Relaxed structures: amorphous SiO2/HfO2 with an oxide layer of 75% Ti and 25% Nd

Each slab has the added oxide between SiO2 below and HfO2 above. Learned potentials melted, quenched and relaxed it. DFT then relaxed only its middle, for up to 12 steps.

A slab (Hf24Nd2O111Si24Ti6), relaxed in r2SCAN:
167
Lattice="10.5 0 0 0 10.5 0 0 0 29" pbc="T T F"
O 1.223 1.496 5.291
O 0.797 4.043 5.284
O 8.543 4.627 5.26
O 10.306 6.548 5.282
O 5.775 4.204 5.521
O 3.434 2.932 5.575
O 0.224 9.252 5.619
Si 10.056 5 5.764
Si 1.808 2.898 5.9
Si 1.114 0.074 6.072
Si 7.151 4.893 6.084
O 6.842 6.506 6.116
O 2.092 7.518 6.112
O 2.669 10.062 6.125
Si 0.482 7.724 6.164
O 4.549 8.046 6.422
Si 4.738 3.371 6.478
Si 3.081 8.616 6.76
Si 5.918 7.465 7.053
O 5.706 2.26 7.248
O 0.391 0.531 7.44
O 10.038 4.964 7.395
O 1.788 3.089 7.537
O 7.397 4.171 7.53
O 6.677 8.809 7.534
O 8.363 1.619 7.625
O 4.088 4.281 7.674
O 0.072 7.45 7.739
Si 7.131 2.637 8.015
Si 9.507 0.617 8.248
O 5.611 6.534 8.345
O 2.691 8.867 8.325
Si 2.647 4.184 8.409
O 1.87 5.605 8.399
Si 0.286 5.98 8.42
O 8.942 9.605 8.352
Si 7.537 9.067 8.88
O 4.52 0.287 9.52
O 6.597 2.278 9.541
O 9.984 1.227 9.63
Si 3.593 9.37 9.683
O 10.082 5.688 9.847
Si 5.881 7.089 9.821
O 7.407 7.732 9.771
O 7.006 10.24 9.838
O 2.666 3.901 10.014
Si 5.931 0.888 10.111
O 4.714 8.198 10.086
O 6.108 5.814 10.802
O 2.622 9.699 10.903
O 9.234 3.25 11.026
Si 9.922 1.752 11.129
Si 9.799 4.773 11.168
Si 2.35 4.479 11.524
O 8.908 0.653 11.848
O 5.847 1.1 11.75
O 0.84 1.727 11.842
O 2.69 6.092 11.782
O 0.736 4.565 11.885
O 8.613 5.606 11.977
Si 7.068 6.087 12.106
O 3.272 3.601 12.491
O 6.636 7.638 12.482
Nd 2.431 0.483 12.68
O 9.225 8.5 13.066
Si 8.939 10.111 13.07
Si 2.674 6.843 13.233
O 3.637 8.19 13.177
Si 6.158 0.794 13.306
O 6.268 5.444 13.373
Ti 5.242 7.29 13.65
O 7.409 10.273 13.695
O 10.312 0.052 13.88
O 4.705 0.388 13.935
O 1.198 7.1 13.88
O 6.658 2.062 14.25
Nd 4.755 3.885 14.196
O 3.773 6.003 14.15
Ti 9.98 7.577 14.46
O 3.068 2.221 14.68
O 8.692 6.429 15.137
O 5.98 7.649 15.238
O 0.543 2.067 15.417
O 2.17 10.311 15.427
Ti 0.348 0.259 15.602
Si 1.956 2.752 15.732
Hf 3.937 0.74 15.913
O 10.031 8.711 15.871
Ti 7.107 6.474 16.045
Hf 7.147 1.221 16.111
O 1.948 4.304 16.084
O 5.957 5.023 16.086
O 8.966 0.419 16.288
O 5.761 10.274 16.28
O 5.289 2.385 16.506
O 2.669 2.136 17.139
O 7.169 7.71 17.523
O 7.649 2.584 17.679
O 0.552 0.073 17.77
Hf 5.84 3.963 17.81
Hf 9.371 9.356 17.826
O 7.704 5.14 17.886
O 3.82 7.936 17.913
O 3.819 10.414 17.92
O 0.19 2.863 18.01
O 0.737 8.131 18.015
Hf 1.977 4.06 18.125
O 3.943 4.823 18.07
O 0.232 5.271 18.055
Hf 5.618 9.181 18.133
O 7.422 10.319 18.124
Ti 9.231 3.96 18.497
Ti 2.285 9 18.498
O 5.552 2.424 19.272
O 9.11 7.805 19.29
Hf 3.829 1.341 19.419
Hf 7.404 1.342 19.428
Hf 0.42 1.376 19.376
Hf 4 6.463 19.381
Hf 7.44 6.593 19.364
Hf 0.405 6.702 19.438
O 2.223 2.555 19.626
O 5.716 7.722 19.607
O 9.296 0.046 19.754
O 9.066 2.615 19.794
O 5.792 5.197 19.754
O 2.14 5.325 19.818
O 5.59 10.448 19.844
O 9.16 5.27 19.934
O 2.292 7.799 19.866
O 2.145 10.456 19.852
O 0.423 1.129 21.513
O 3.929 1.125 21.508
O 7.435 1.126 21.508
O 0.433 6.381 21.522
O 3.939 6.38 21.513
O 7.434 6.379 21.517
O 0.43 3.855 21.711
O 3.933 3.852 21.699
O 7.433 3.851 21.708
O 0.428 9.101 21.714
O 3.929 9.1 21.707
O 7.433 9.098 21.709
Hf 2.184 4.971 21.997
Hf 5.683 4.97 21.996
Hf 9.181 4.971 22.003
Hf 2.179 10.218 21.996
Hf 5.682 10.214 21.99
Hf 9.179 10.218 21.997
Hf 0.429 2.382 23.097
Hf 3.931 2.383 23.09
Hf 7.43 2.378 23.094
Hf 0.43 7.634 23.107
Hf 3.932 7.631 23.1
Hf 7.431 7.631 23.104
O 2.179 1.091 23.464
O 5.682 1.087 23.459
O 9.177 1.087 23.47
O 2.184 3.531 23.519
O 5.678 3.528 23.52
O 9.179 3.53 23.527
O 2.189 6.339 23.472
O 5.682 6.336 23.473
O 9.18 6.338 23.479
O 2.18 8.782 23.527
O 5.681 8.78 23.523
O 9.179 8.782 23.531

A slab (Hf24Nd2O111Si24Ti6), relaxed in r2SCAN:
167
Lattice="10.5 0 0 0 10.5 0 0 0 29" pbc="T T F"
O 5.078 5.465 5.216
O 4.267 8.167 5.162
O 4.216 2.88 5.29
O 3.462 0.288 5.405
O 9.48 2.924 5.602
O 1.594 2.156 5.684
O 6.843 3.628 5.654
Si 5.203 6.975 5.841
O 1.657 8.867 5.801
Si 5.261 3.991 5.915
O 6.788 7.422 5.944
Si 3.259 9.254 5.912
O 10.28 0.239 6.037
Si 3.172 1.799 5.961
O 8.656 5.58 6.125
Si 0.085 1.847 6.234
Si 8.335 3.964 6.229
O 9.494 8.159 6.173
Si 0.212 9.227 6.524
Si 8.275 7.118 6.605
O 4.516 6.729 7.281
O 4.916 3.97 7.528
O 3.715 9.208 7.483
O 3.427 1.845 7.572
O 0.013 2.103 7.835
O 8.313 3.641 7.81
O 0.502 9.185 8.143
O 8.092 7.309 8.226
Si 3.869 7.798 8.28
Si 4.4 2.756 8.501
Si 9.313 2.744 8.703
O 2.362 7.375 8.708
O 5.733 1.923 8.896
O 8.36 1.592 9.299
Si 1.061 8.14 9.299
Si 8.626 7.316 9.734
O 10.259 7.279 9.745
O 3.731 3.319 9.825
O 4.42 8.126 9.798
O 9.824 3.695 9.888
Si 6.929 1.915 10.009
O 8.019 5.949 10.335
O 8.068 8.682 10.412
O 6.97 3.404 10.727
O 1.814 8.639 10.666
O 6.856 0.618 11.002
O 1.489 3.157 11.043
Si 3.409 8.469 11.06
Si 7.109 4.963 11.236
Si 3.051 3.248 11.286
O 5.629 5.62 11.331
Si 10.489 3.574 11.352
Si 7.818 9.877 11.476
O 3.709 9.912 11.691
O 3.312 4.65 12.024
O 9.264 10.366 12.006
O 3.534 1.964 12.134
O 10.349 4.972 12.146
O 9.814 2.384 12.211
O 3.689 7.281 12.22
O 1.284 0.579 12.364
Si 4.404 5.772 12.366
Si 2.912 0.52 12.611
O 7.779 5.056 12.7
O 7.029 9.213 12.738
Si 10.248 0.917 12.752
Si 9.265 5.442 13.27
O 9.472 6.993 13.676
O 4.835 5.555 13.908
O 3.17 0.111 14.118
O 10.027 0.849 14.366
Ti 6.79 9.378 14.497
O 9.397 4.507 14.581
Nd 3.125 7.654 15.033
O 1.003 8.499 15.021
O 5.444 8.29 15.097
O 7.278 0.477 15.201
Ti 9.85 7.854 15.3
O 6.836 3.523 15.401
Ti 5.389 4.674 15.513
O 2.174 5.604 15.472
O 7.764 8.241 15.546
O 1.631 2.686 15.779
Nd 1.761 0.388 15.892
Ti 8.884 0.875 15.908
O 7.054 5.884 15.918
Ti 8.325 4.347 15.999
O 4.203 3.508 16.218
Si 6.311 7.329 16.198
O 9.225 2.64 16.419
O 4.771 6.341 16.411
O 9.824 6.438 16.361
O 9.761 9.815 16.408
Ti 2.218 4.172 16.457
O 3.448 9.461 16.55
O 6.128 7.858 17.753
O 5.705 1.026 18.031
O 0.68 4.4 17.957
O 8.582 4.547 18.031
O 8.495 0.879 18.089
O 0.53 0.991 18.109
O 3.179 1.134 18.067
O 5.832 4.466 18.118
O 0.684 8.048 18.147
O 3.243 4.557 18.195
Hf 4.396 9.874 18.235
O 8.691 7.986 18.321
Hf 4.638 2.745 18.381
Hf 9.882 2.725 18.425
Hf 9.938 6.318 18.401
Hf 4.621 6.186 18.536
O 3.568 7.903 18.487
Hf 9.882 9.693 18.532
Hf 7.119 0.92 19.601
Hf 1.934 1.026 19.697
Hf 1.933 4.487 19.741
Hf 7.236 4.482 19.655
Hf 1.994 8.004 19.706
Hf 7.235 8.001 19.67
O 6.048 9.642 19.671
O 6.091 2.714 19.866
O 0.806 2.759 19.938
O 0.854 6.219 19.873
O 6.103 6.282 19.898
O 8.611 2.766 20.033
O 0.833 9.769 19.977
O 3.337 9.873 20.048
O 3.386 2.754 20.088
O 8.636 6.141 20.099
O 3.355 6.113 20.197
O 8.562 9.774 20.152
O 2.206 0.986 21.794
O 7.456 0.983 21.795
O 2.206 4.484 21.796
O 7.454 4.485 21.796
O 2.206 7.985 21.794
O 7.456 7.981 21.794
O 4.734 0.986 21.995
O 9.986 0.982 21.994
O 4.734 4.488 21.995
O 9.984 4.48 21.995
O 4.735 7.986 21.993
O 9.985 7.983 21.992
Hf 3.623 2.736 22.279
Hf 8.873 2.731 22.28
Hf 3.623 6.237 22.28
Hf 8.873 6.232 22.279
Hf 3.623 9.735 22.279
Hf 8.874 9.733 22.279
Hf 0.962 0.981 23.382
Hf 6.209 0.984 23.382
Hf 0.96 4.48 23.382
Hf 6.208 4.485 23.383
Hf 0.959 7.981 23.381
Hf 6.211 7.984 23.381
O 2.257 2.733 23.752
O 5.063 2.737 23.807
O 7.504 2.733 23.751
O 10.316 2.73 23.807
O 2.257 6.235 23.753
O 5.066 6.238 23.806
O 7.508 6.236 23.754
O 10.317 6.231 23.804
O 2.257 9.733 23.752
O 5.065 9.734 23.806
O 7.506 9.736 23.751
O 10.316 9.731 23.806

A slab (Hf24Nd2O111Si24Ti6), relaxed in r2SCAN:
167
Lattice="10.5 0 0 0 10.5 0 0 0 29" pbc="T T F"
O 6.141 0.869 5.217
O 4.824 8.987 5.338
O 6.362 3.542 5.443
O 5.346 5.989 5.395
O 8.602 1.873 5.504
O 3.577 0.885 5.837
Si 7.016 2.098 5.843
Si 4.957 0.007 5.945
O 0.947 1.643 5.978
O 10.083 3.88 5.966
O 9.335 6.486 6.028
Si 5.143 7.518 6.005
O 1.465 5.712 6.071
Si 9.977 2.309 6.312
Si 5.979 4.816 6.373
Si 10.425 5.354 6.523
O 6.708 7.78 6.485
O 1.809 9.721 6.629
Si 2.174 0.802 6.658
Si 7.979 6.825 6.903
O 3.753 7.246 6.868
O 7.331 5.355 7.092
Si 2.366 6.455 7.222
O 6.782 2.084 7.456
O 5.356 10.391 7.542
O 5.014 4.557 7.654
O 1.222 7.476 7.767
O 9.706 1.882 7.859
Si 1.21 9.049 7.977
O 10.347 5.186 8.138
O 8.545 7.534 8.223
Si 6.513 0.741 8.313
O 2.41 1.189 8.254
O 2.702 5.34 8.349
O 10.334 9.829 8.252
O 7.905 10.429 8.332
Si 9.359 0.531 8.693
Si 4.13 4.897 8.97
O 2.084 9.398 9.321
Si 2.439 0.443 9.702
O 4.463 6.311 9.695
O 6.059 1 9.823
Si 10.39 4.988 9.771
Si 8.352 7.184 9.787
O 5.212 8.981 9.937
O 4.074 3.706 10.047
O 10.266 3.423 10.126
O 6.818 6.907 10.079
O 9.36 0.958 10.243
O 9.082 5.811 10.237
Si 5.345 7.451 10.405
O 1.388 1.31 10.564
O 3.711 0.457 10.664
Si 10.46 1.989 10.81
O 1.051 5.498 10.842
O 8.865 8.367 10.786
Si 5.247 10.421 10.753
Si 4.271 3.891 11.648
O 5.495 4.889 11.969
O 5.058 7.434 11.998
O 5.848 10.307 12.206
O 10.312 2.097 12.409
O 2.858 4.328 12.367
Si 1.59 5.385 12.384
Si 8.816 8.179 12.401
O 4.633 2.568 12.483
O 2.309 6.755 12.879
O 10.039 7.18 12.895
O 7.516 7.331 12.94
Ti 5.944 6.262 13.062
O 8.938 9.493 13.293
O 0.486 4.849 13.528
Si 0.696 1.49 13.593
O 1.024 10.397 13.588
O 2.267 1.93 13.706
O 7.53 5.027 13.861
Ti 9.223 5.778 13.919
O 3.363 8.847 14.04
Nd 6.997 0.025 14.105
Ti 4.012 2.744 14.187
Si 3.187 7.237 14.161
Ti 2.878 0.06 14.361
O 7.788 2.039 14.366
O 4.637 6.49 14.389
O 4.414 1.039 14.634
O 0.051 2.097 14.957
O 5.359 3.616 14.996
Nd 0.093 8.774 15.028
Hf 7.309 3.57 15.326
O 9.132 6.94 15.303
O 2.478 4.016 15.547
O 2.23 6.953 15.463
Ti 0.648 3.711 15.619
O 9.383 4.482 15.567
O 9.186 10.255 15.945
O 2.131 0.002 15.999
O 6.146 0.07 16.305
Hf 2.754 5.592 16.928
O 0.712 5.075 17.138
O 7.591 2.345 17.245
O 7.406 4.877 17.162
Hf 9.289 6.131 17.167
Hf 9.301 1.036 17.338
O 0.633 2.511 17.312
O 4.503 4.602 17.305
O 0.164 7.718 17.307
O 4.161 7.14 17.499
O 7.553 7.367 17.558
O 4.147 1.73 17.697
Ti 6.03 0.818 17.813
Hf 2.196 0.988 17.781
Hf 5.897 6.044 17.892
O 0.304 0.046 18.297
O 7.932 0.048 18.43
O 2.625 9.817 18.708
O 2.488 4.652 18.833
O 5.558 9.807 18.814
O 9.35 4.883 18.901
Hf 4.205 3.402 18.953
Hf 7.673 3.562 18.968
Hf 0.606 3.766 18.979
Hf 4.027 8.462 19.025
Hf 0.677 8.665 18.962
Hf 7.494 8.725 19.029
O 5.989 2.218 19.444
O 9.375 2.362 19.4
O 5.936 4.727 19.365
O 2.269 2.234 19.467
O 2.265 7.449 19.503
O 5.854 7.406 19.509
O 9.332 7.87 19.517
O 0.6 3.436 21.131
O 4.093 3.439 21.129
O 7.601 3.436 21.128
O 0.599 8.686 21.126
O 4.093 8.688 21.126
O 7.601 8.686 21.123
O 0.603 0.909 21.321
O 4.101 0.913 21.32
O 7.603 0.911 21.322
O 0.604 6.158 21.322
O 4.101 6.162 21.321
O 7.603 6.16 21.316
Hf 2.351 2.03 21.613
Hf 5.853 2.028 21.612
Hf 9.354 2.028 21.613
Hf 2.352 7.279 21.612
Hf 5.854 7.278 21.607
Hf 9.354 7.277 21.609
Hf 0.603 4.693 22.715
Hf 4.101 4.696 22.712
Hf 7.604 4.694 22.709
Hf 0.602 9.941 22.711
Hf 4.101 9.945 22.71
Hf 7.603 9.94 22.709
O 2.353 0.594 23.14
O 5.852 0.592 23.139
O 9.353 0.591 23.14
O 2.351 3.403 23.085
O 5.851 3.403 23.08
O 9.353 3.401 23.084
O 2.354 5.845 23.142
O 5.855 5.844 23.136
O 9.351 5.843 23.138
O 9.351 8.649 23.078
O 2.349 8.652 23.081
O 5.852 8.652 23.075

A slab (Hf24Nd2O111Si24Ti6), relaxed in r2SCAN:
167
Lattice="10.5 0 0 0 10.5 0 0 0 29" pbc="T T F"
O 1.266 4.502 5.162
O 9.204 5.132 5.339
O 0.423 7.21 5.271
O 2.024 1.841 5.488
O 6.231 4.824 5.527
O 7.524 7.031 5.596
O 1.295 9.807 5.556
Si 0.225 5.643 5.727
O 9.134 9.117 5.71
O 6.347 9.361 5.677
O 3.734 3.728 5.871
Si 7.704 5.474 5.934
Si 2.143 3.384 5.991
Si 0.193 8.676 5.996
O 3.873 10.435 6.079
Si 2.305 0.413 6.221
Si 7.675 8.526 6.157
Si 4.957 4.532 6.556
Si 5.14 9.681 6.753
O 4.251 5.845 7.194
O 0.579 5.734 7.321
O 1.551 3.405 7.533
O 7.866 5.01 7.482
O 4.654 8.32 7.492
O 0.396 8.59 7.587
O 2.048 0.667 7.805
O 5.615 3.677 7.773
O 7.579 8.41 7.783
O 5.914 10.472 7.954
O 7.849 2.363 8.222
Si 7.139 3.821 8.302
Si 4.088 7.032 8.282
Si 1.022 4.642 8.445
O 2.556 7.418 8.632
Si 7.001 9.549 8.777
Si 1.189 8.236 8.935
O 8.215 0.001 9.227
Si 2.105 0.603 9.438
O 10.215 4.69 9.44
O 2.221 4.932 9.52
Si 7.724 1.493 9.596
O 4.844 6.607 9.642
O 7.211 4.243 9.844
O 1.532 9.588 9.781
O 0.142 7.36 9.869
O 6.333 8.822 10.008
O 3.612 0.789 10.051
O 6.194 1.495 10.138
O 1.152 1.747 10.089
Si 10.194 5.931 10.515
O 8.712 1.974 10.745
Si 4.885 1.123 11.032
Si 2.235 4.909 11.17
O 8.728 5.943 11.23
Si 7.459 4.873 11.281
Si 4.879 6.454 11.266
Si 6.288 9.024 11.616
Si 1.118 2.205 11.704
O 2.244 3.4 11.701
O 6.077 5.487 11.743
O 0.823 5.62 11.656
O 3.471 5.79 11.707
O 5.277 10.292 11.909
O 5.264 7.814 12.033
O 4.65 2.322 12.081
O 7.742 9.232 12.209
Si 8.821 2.479 12.274
O 10.326 3.078 12.286
O 7.867 3.797 12.427
O 1.055 0.831 12.484
Nd 10.062 9.629 12.775
O 8.545 1.215 13.219
O 3.359 0.539 13.776
O 10.422 7.595 13.83
Ti 4.345 2.234 13.902
Nd 9.619 5.401 14.191
O 5.795 1.069 14.323
O 3.609 8.162 14.316
Ti 4.477 9.675 14.295
O 2.445 2.659 14.359
Ti 7.504 0.228 14.483
O 6.349 9.053 14.56
O 4.753 3.879 14.794
O 8.927 9.534 14.787
O 8.836 3.408 15.008
O 7.118 6.355 14.957
O 1.008 9.686 14.961
Hf 2.092 0.827 15.457
O 0.933 4.813 15.457
Ti 10.378 8.291 15.513
Si 6.751 7.828 15.625
Ti 5.485 5.376 15.77
Hf 2.703 3.962 15.916
O 3.89 9.958 16.02
O 7.862 1.099 16.078
O 3.629 5.768 16.055
O 9.558 6.656 16.103
O 5.366 7.284 16.262
O 0.325 1.691 16.384
Hf 3.346 7.879 16.387
Ti 9.219 2.582 16.462
O 3.384 2.011 16.572
O 1.376 7.472 16.649
O 7.474 8.615 16.82
O 5.91 4.633 17.327
Hf 0.366 5.755 17.397
O 1.964 10.46 17.497
O 9.551 4.071 17.63
Hf 7.753 10.402 17.749
O 1.996 4.428 17.795
O 9.644 9.53 17.805
O 5.834 10.487 18.143
Hf 3.835 0.407 18.172
O 3.998 8.498 18.153
Hf 0.369 0.588 18.413
O 8.858 1.611 18.429
O 10.089 6.826 18.879
O 3.451 1.999 19.211
Hf 5.867 5.008 19.302
O 6.097 6.877 19.253
O 0.665 2.185 19.525
Hf 5.552 8.772 19.476
Hf 9.448 3.4 19.587
Hf 2.342 3.521 19.6
Hf 9.508 8.477 19.611
O 7.64 9.434 19.71
O 7.661 4.415 19.97
O 0.486 4.603 20.037
O 4.018 4.697 19.997
O 0.399 9.846 20.014
O 4.133 10.04 20.084
O 2.305 3.361 21.689
O 5.808 3.352 21.692
O 9.304 3.356 21.689
O 2.3 8.607 21.688
O 5.806 8.603 21.694
O 9.296 8.606 21.692
O 2.305 0.631 21.89
O 5.805 0.628 21.897
O 9.303 0.631 21.893
O 2.303 5.883 21.874
O 5.802 5.877 21.882
O 9.3 5.88 21.878
Hf 0.551 4.766 22.167
Hf 4.051 4.764 22.172
Hf 7.552 4.761 22.172
Hf 0.552 10.017 22.178
Hf 4.053 10.017 22.184
Hf 7.554 10.014 22.185
Hf 2.305 2.103 23.274
Hf 5.806 2.099 23.279
Hf 9.306 2.102 23.277
Hf 2.301 7.347 23.268
Hf 5.803 7.344 23.272
Hf 9.301 7.345 23.271
O 0.554 3.391 23.64
O 4.052 3.39 23.644
O 7.557 3.389 23.647
O 0.548 8.636 23.643
O 4.048 8.635 23.646
O 7.556 0.949 23.713
O 0.556 0.951 23.706
O 4.054 0.951 23.711
O 0.553 6.195 23.694
O 4.049 6.195 23.698
O 7.551 6.193 23.699
O 7.55 8.633 23.652

A slab (Hf24Nd2O111Si24Ti6), relaxed in r2SCAN:
167
Lattice="10.5 0 0 0 10.5 0 0 0 29" pbc="T T F"
O 4.432 2.27 5.168
O 1.666 3.479 5.285
O 6.175 0.134 5.453
O 9.395 3.806 5.512
O 7.003 2.709 5.586
O 8.606 9.774 5.837
Si 5.783 1.675 5.895
Si 3.135 2.977 5.901
O 7.207 5.324 6.128
O 6.801 7.912 6.11
Si 0.353 3.848 6.236
Si 7.929 3.869 6.239
O 0.163 8.031 6.16
Si 7.053 9.508 6.28
O 0.58 0.2 6.394
O 3.737 4.37 6.466
O 2.503 6.864 6.613
Si 10.016 9.482 6.577
O 2.725 1.775 6.907
O 0.433 5.36 6.853
Si 6.63 6.561 7.015
Si 0.928 6.899 7.066
Si 3.577 5.791 7.212
O 5.041 6.431 7.304
Si 1.262 1.297 7.396
O 0.365 2.667 7.383
O 5.627 1.62 7.53
O 8.175 3.65 7.825
O 6.676 9.743 7.853
O 9.646 9.429 8.145
O 7.392 6.573 8.46
Si 6.426 0.661 8.587
O 2.892 5.455 8.643
O 0.65 7.372 8.621
O 1.536 0.612 8.825
O 7.923 1.244 8.85
Si 8.007 2.833 9.208
Si 10.248 8.517 9.349
O 9.552 5.388 9.768
Si 8.299 6.433 9.775
O 5.568 0.508 9.933
O 6.652 3.438 9.878
O 8.994 7.853 10.149
Si 3.344 5.089 10.169
O 4.914 5.4 10.179
Si 1.791 10.474 10.259
O 9.141 2.954 10.352
O 3.165 3.479 10.4
O 0.65 9.328 10.429
O 3.267 9.833 10.491
Si 6.186 4.672 10.815
Si 9.843 4.285 10.938
O 7.288 5.858 10.891
Si 4.715 10.315 11.119
O 1.582 1.284 11.164
O 0.874 3.898 11.158
Si 2.051 2.813 11.383
O 2.728 5.972 11.433
O 5.626 9.033 11.618
O 5.837 4.132 12.288
O 9.317 4.926 12.34
O 4.395 0.778 12.359
O 0.674 6.99 12.82
O 2.631 2.689 12.875
Si 2.149 6.274 12.927
O 7.672 7.584 12.942
Si 6.358 8.502 12.949
Ti 9.297 6.541 13.305
O 1.556 10.235 13.472
Ti 3.016 0.818 13.696
O 7.629 2.571 13.688
O 0.122 2.9 13.697
Si 6.5 3.749 13.704
O 2.78 7.646 13.754
O 5.279 7.61 13.814
O 2.242 5.079 13.977
O 9.679 8.536 14.009
O 6.803 9.76 13.953
Ti 1.004 8.65 14.133
O 7.364 5.02 14.295
Ti 1.666 3.322 14.512
O 3.995 9.911 14.613
Si 4.047 8.312 14.667
O 5.404 3.401 14.845
Hf 9.185 3.787 14.775
O 9.701 5.798 14.808
Ti 8.155 8.914 14.976
O 2.685 1.865 15.127
Nd 6.505 1.314 15.471
Nd 5.803 5.904 15.861
O 7.529 7.539 15.934
O 1.089 8.6 15.882
O 0.541 3.584 16.021
O 4.266 7.719 16.124
O 8.041 2.907 16.189
O 8.194 10.044 16.328
O 5.921 1.787 17.738
O 2.704 4.41 17.797
O 6.017 4.382 17.762
O 9.468 4.61 17.844
O 5.831 9.51 17.818
O 2.572 1.942 17.946
O 6.021 7.018 17.911
O 2.633 7.12 17.946
O 9.583 7.574 17.912
Hf 1.046 8.342 17.913
Hf 7.62 8.364 17.928
O 2.774 9.577 17.883
O 9.643 2.027 18.004
Hf 0.846 3.311 18.04
Hf 7.926 3.296 18.182
Hf 4.28 3.192 18.271
Ti 4.251 8.48 18.277
O 0.62 9.989 19.054
O 7.946 9.993 19.171
Hf 2.531 0.544 19.345
Hf 6.04 0.488 19.318
Hf 9.565 5.992 19.334
Hf 9.571 0.716 19.449
Hf 2.576 5.777 19.398
O 0.805 4.725 19.515
Hf 6.069 5.756 19.459
O 4.337 4.629 19.717
O 7.807 4.74 19.67
O 4.316 9.891 19.688
O 4.349 1.917 19.839
O 7.74 1.967 19.812
O 0.846 7.232 19.804
O 4.326 7.248 19.821
O 7.77 7.272 19.775
O 0.86 1.94 19.877
O 2.566 0.822 21.499
O 6.067 0.826 21.499
O 9.573 0.822 21.5
O 2.565 6.072 21.5
O 6.064 6.074 21.498
O 9.573 6.073 21.5
O 2.565 3.35 21.695
O 6.062 3.353 21.692
O 9.563 3.35 21.697
O 2.562 8.6 21.699
O 6.062 8.602 21.695
O 9.559 8.599 21.698
Hf 0.814 2.237 21.983
Hf 4.313 2.238 21.982
Hf 7.812 2.24 21.984
Hf 0.811 7.487 21.985
Hf 4.311 7.489 21.984
Hf 7.81 7.489 21.985
Hf 2.565 4.824 23.084
Hf 6.063 4.824 23.083
Hf 9.566 4.824 23.084
Hf 2.563 10.074 23.085
Hf 6.062 10.075 23.084
Hf 9.563 10.073 23.084
O 0.815 0.867 23.457
O 4.312 0.869 23.455
O 7.814 0.869 23.454
O 0.814 3.678 23.506
O 4.315 3.678 23.509
O 7.811 3.679 23.508
O 0.815 6.118 23.459
O 4.313 6.12 23.457
O 7.814 6.118 23.454
O 0.81 8.927 23.509
O 4.313 8.929 23.51
O 7.809 8.928 23.512
